Relaxed surfaces of Ca2NNa2 (P-3m1)

Miller indices refer to the conventional cell with roughly a = 3.6 Å, c = 25.2 Å. A slab's termination, or an adsorbate's site, needn't be the most stable one. Unless it was free, the lattice is the bulk crystal's, which may come from another functional.

A (0001) slab (4 Ca, 2 N and 4 Na atoms), relaxed in r2SCAN+rVV10:
10
Lattice="3.604 0 0 -1.802 3.1211 0 0 0 36.4085" pbc="T T F"
Ca 0 2.081 7.621
N 1.802 1.04 8.808
Ca 0 0 10.11
Na 0 2.081 13.502
Na 1.802 1.04 16.654
Na 0 2.081 19.754
Na 1.802 1.04 22.907
Ca 0 0 26.299
N 0 2.081 27.6
Ca 1.802 1.04 28.787

A (01-14) slab (16 Ca, 8 N and 16 Na atoms), relaxed in r2SCAN+rVV10:
40
Lattice="3.604 0 0 0 28.1528 0 0 0 25.1004" pbc="T T F"
Ca 0 18.7 7.835
Na 0 7.992 7.936
Na 1.802 15.079 8.075
Na 1.802 4.557 8.281
Na 0 11.675 8.33
N 1.802 20.064 8.399
Ca 0 25.988 8.381
Ca 0 21.663 8.603
N 1.802 27.411 8.825
Ca 0 0.854 8.945
Ca 1.802 19.984 10.728
Na 1.802 9.507 10.826
N 0 21.575 11.028
Na 0 6.171 11.091
Na 0 16.356 11.066
Ca 1.802 27.451 11.147
Na 1.802 13.082 11.275
Ca 1.802 23.152 11.311
N 0 0.926 11.372
Ca 1.802 2.48 11.644
Ca 0 21.52 13.456
N 1.802 23.074 13.729
Ca 0 0.849 13.789
Na 0 10.919 13.825
Na 1.802 7.644 14.034
Na 1.802 17.829 14.009
Ca 0 24.702 13.954
N 1.802 2.426 14.073
Na 0 14.493 14.274
Ca 0 4.017 14.372
Ca 1.802 23.147 16.155
N 0 24.743 16.275
Ca 1.802 2.338 16.497
N 0 3.937 16.702
Ca 1.802 26.165 16.719
Na 1.802 12.326 16.771
Na 0 19.444 16.819
Na 0 8.922 17.026
Na 1.802 16.009 17.164
Ca 1.802 5.301 17.266

A (01-13) slab (16 Ca, 8 N and 16 Na atoms), relaxed in r2SCAN+rVV10:
40
Lattice="3.604 0 0 -1.802 26.9145 0 0 0 26.5858" pbc="T T F"
Na 0 12.569 7.668
Na 1.802 15.929 7.689
Ca 0 19.554 7.822
N 1.802 20.847 8.523
Ca 0 22.42 8.898
Ca 0 26.731 9.129
N 0 1.184 9.726
Na 0 6.529 9.737
Na 1.802 9.971 9.746
Ca 1.802 2.753 10.018
Na 1.802 13.59 10.673
Na 0 16.885 10.79
Ca 1.802 20.525 10.832
N 0 22.073 11.297
Ca 1.802 23.61 11.752
Ca 0 0.971 12.038
N 1.802 2.569 12.438
Na 1.802 7.814 12.72
Na 0 11.137 12.829
Ca 0 4.079 12.881
Ca 0 21.749 13.704
Na 0 14.692 13.757
Na 1.802 18.014 13.866
N 1.802 23.26 14.148
Ca 0 24.858 14.547
Ca 1.802 2.219 14.834
N 0 3.756 15.289
Ca 1.802 5.304 15.753
Na 0 8.944 15.796
Na 1.802 12.239 15.913
Ca 1.802 23.075 16.568
Na 1.802 15.858 16.84
Na 0 19.3 16.849
N 0 24.645 16.86
Ca 1.802 26.013 17.456
Ca 0 3.408 17.688
N 1.802 4.981 18.063
Ca 0 6.275 18.764
Na 1.802 9.9 18.896
Na 0 13.26 18.917
